Relaxed structures: F-43m InAs(110) on I-42d CuGaS2(110)

3 cells of InAs(110) on 2 of CuGaS2(110), with [1-1-2] along [1-10]; the film is strained by +0.6% and −0.8% in the plane and +0.1% along its normal. The learned potential PET-MAD placed the film on the substrate, for up to three pairs of terminations. DFT then relaxed up to 6 Å on each side of the interface, with the rest of the substrate held and the rest of the film rigid, and the same atoms of each slab alone.

The interface (33 As, 24 Cu, 24 Ga, 33 In and 48 S atoms), relaxed in r2SCAN+rVV10:
162
Lattice="4.3727 6.0972 0 -8.5019 6.0972 0 0 0 60.48" pbc="T T F"
S -3.189 2.337 7.691
S -5.254 8.434 7.691
S -7.486 5.406 8.015
S -1.048 5.406 8.015
Cu -1.369 3.237 8.544
Ga -5.573 6.471 8.535
Ga 0.864 6.471 8.535
Cu -3.434 9.334 8.544
Cu -6.149 8.968 9.712
Cu 0.289 8.968 9.712
S 0.088 2.283 9.923
S -4.242 5.25 9.89
S 2.195 5.25 9.89
Ga -2.126 6.092 9.887
Ga 4.312 6.092 9.887
S -1.976 8.38 9.923
S -3.174 2.287 11.756
Ga -1.013 3.061 11.766
S -7.455 5.346 11.774
S -1.018 5.346 11.774
Cu -5.294 6.093 11.752
Cu 1.143 6.093 11.752
S -5.239 8.384 11.756
Ga -3.078 9.158 11.766
Cu 0 0 13.643
S 0.029 2.285 13.644
Ga -4.251 3.049 13.643
Ga 2.186 3.049 13.643
S -4.22 5.337 13.641
S 2.218 5.337 13.641
Cu -2.065 6.097 13.643
S -2.035 8.382 13.644
S -3.187 2.288 15.52
Cu -1.032 3.049 15.518
S -1.003 5.334 15.517
Ga -5.283 6.097 15.518
Ga 1.154 6.097 15.518
S -5.252 8.385 15.52
Cu -3.097 9.146 15.518
S -3.067 11.431 15.517
Ga 0 0 17.394
S 0.031 2.288 17.392
Cu -4.251 3.049 17.394
Cu 2.186 3.049 17.394
S -4.221 5.334 17.396
S 2.216 5.334 17.396
Ga -2.065 6.097 17.394
S -2.033 8.385 17.392
Ga -1.032 3.049 19.27
S -7.438 5.337 19.272
S -1.001 5.337 19.272
Cu -5.283 6.097 19.27
Cu 1.154 6.097 19.27
S -5.254 8.382 19.268
S 1.183 8.382 19.268
Ga -3.097 9.146 19.27
Cu 0 0 21.146
S 0.029 2.285 21.147
Ga -4.251 3.049 21.146
Ga 2.186 3.049 21.146
S -4.22 5.337 21.144
S 2.218 5.337 21.144
Cu -2.065 6.097 21.146
S -2.035 8.382 21.147
S -3.187 2.288 23.023
Cu -1.032 3.049 23.021
S -1.003 5.334 23.02
Ga -5.283 6.097 23.021
Ga 1.154 6.097 23.021
S -5.252 8.385 23.023
Cu -3.097 9.146 23.021
S -3.067 11.431 23.02
S 0.124 2.28 24.793
S 2.253 5.327 24.925
S -4.222 5.356 24.942
Ga -8.471 6.102 24.895
Ga -2.064 6.15 24.872
S -2.076 8.421 24.858
Cu 0.072 9.165 24.876
Cu -6.219 9.127 25.013
Ga -1.083 3.086 26.525
S -0.901 5.35 26.681
S 1.186 8.374 26.706
S -7.402 5.359 26.802
Ga -3.095 9.163 26.786
Cu -5.169 6.073 26.947
Cu 1.333 6.075 26.934
S -5.258 8.363 26.967
Cu 3.841 6.193 28.129
Cu -2.35 6.172 28.168
S -0.236 2.337 28.433
S -1.797 8.333 28.412
Ga -4.043 3.02 28.714
Ga 1.95 2.9 28.847
S -4.208 5.284 28.901
S 2.057 5.193 28.956
In 3.415 6.578 30.869
As 1.209 8.1 30.852
As -6.995 7.768 30.987
As -3.156 8.198 31.075
In -4.859 6.281 31.289
In -1.014 6.833 31.463
In 1.392 3.345 33.056
In -3.032 3.376 33.142
As -0.824 4.827 33.127
As 3.415 5.029 33.09
As -5.225 4.752 33.337
In -3.084 9.412 33.323
As 1.25 1.89 35.285
In -0.797 6.372 35.312
In 3.47 6.431 35.323
As 1.334 7.945 35.306
In -5.138 6.422 35.356
As -2.962 7.882 35.429
In -3.012 3.361 37.485
In 1.279 3.361 37.485
As -5.151 4.89 37.486
As -0.859 4.89 37.486
As 3.432 4.89 37.486
In -2.931 9.458 37.485
As 1.246 1.841 39.64
In -5.117 6.41 39.639
In -0.826 6.41 39.639
In 3.466 6.41 39.639
As -2.964 7.939 39.64
As 1.327 7.939 39.64
In -3.012 3.361 41.794
In 1.279 3.361 41.794
As -5.151 4.89 41.794
As -0.859 4.89 41.794
As 3.432 4.89 41.794
In -2.931 9.458 41.794
As 1.246 1.841 43.949
In -5.117 6.41 43.948
In -0.826 6.41 43.948
In 3.466 6.41 43.948
As -2.964 7.939 43.949
As 1.327 7.939 43.949
In -3.012 3.361 46.103
In 1.279 3.361 46.103
As -5.151 4.89 46.103
As -0.859 4.89 46.103
As 3.432 4.89 46.103
In -2.931 9.458 46.103
In -5.119 6.433 48.221
In -0.828 6.433 48.221
In 3.464 6.433 48.221
As 1.243 1.875 48.281
As -2.967 7.973 48.281
As 1.324 7.973 48.281
As -5.164 4.885 50.377
As -0.873 4.885 50.377
As 3.419 4.885 50.377
In -3.027 3.358 50.495
In 1.265 3.358 50.495
In -2.946 9.455 50.495
In -0.913 0.755 52.074
In -5.123 6.853 52.074
In -0.832 6.853 52.074
As 1.234 2.05 52.807
As -2.976 8.147 52.807
As 1.315 8.147 52.807

The strained slab of F-43m InAs(110) alone (33 As and 33 In atoms), relaxed in r2SCAN+rVV10:
66
Lattice="4.3727 6.0972 0 -8.5019 6.0972 0 0 0 35.84" pbc="T T F"
As 1.255 2.061 6.902
As -2.955 8.158 6.902
As 1.336 8.158 6.902
In -0.893 0.774 7.64
In -5.104 6.871 7.64
In -0.812 6.871 7.64
In -3.008 3.365 9.21
In 1.283 3.365 9.21
In -2.927 9.462 9.21
As -5.146 4.898 9.342
As -0.855 4.898 9.342
As 3.437 4.898 9.342
As 1.255 1.892 11.432
As -2.955 7.99 11.432
As 1.336 7.989 11.432
In -5.108 6.449 11.49
In -0.817 6.449 11.49
In 3.475 6.449 11.49
In -3.009 3.379 13.611
In 1.283 3.379 13.611
As -5.147 4.908 13.612
As -0.856 4.908 13.612
As 3.436 4.908 13.612
In -2.928 9.476 13.611
As 1.25 1.859 15.766
In -5.114 6.427 15.766
In -0.822 6.427 15.766
In 3.469 6.427 15.766
As -2.961 7.957 15.766
As 1.331 7.957 15.766
In -3.009 3.379 17.92
In 1.283 3.379 17.92
As -5.147 4.908 17.92
As -0.856 4.908 17.92
As 3.436 4.908 17.92
In -2.928 9.476 17.92
As 1.25 1.859 20.075
In -5.114 6.427 20.074
In -0.822 6.427 20.074
In 3.469 6.427 20.074
As -2.961 7.957 20.075
As 1.331 7.957 20.075
In -3.009 3.379 22.229
In 1.283 3.379 22.229
As -5.147 4.908 22.229
As -0.856 4.908 22.229
As 3.436 4.908 22.229
In -2.928 9.476 22.229
In -5.116 6.45 24.347
In -0.824 6.45 24.347
In 3.467 6.45 24.347
As 1.247 1.893 24.407
As -2.964 7.99 24.407
As 1.328 7.99 24.407
As -5.161 4.903 26.503
As -0.869 4.903 26.503
As 3.422 4.903 26.503
In -3.023 3.376 26.621
In 1.268 3.376 26.621
In -2.942 9.473 26.621
In -0.909 0.773 28.2
In -5.12 6.87 28.2
In -0.828 6.87 28.2
As 1.237 2.068 28.933
As -2.973 8.165 28.933
As 1.319 8.165 28.933
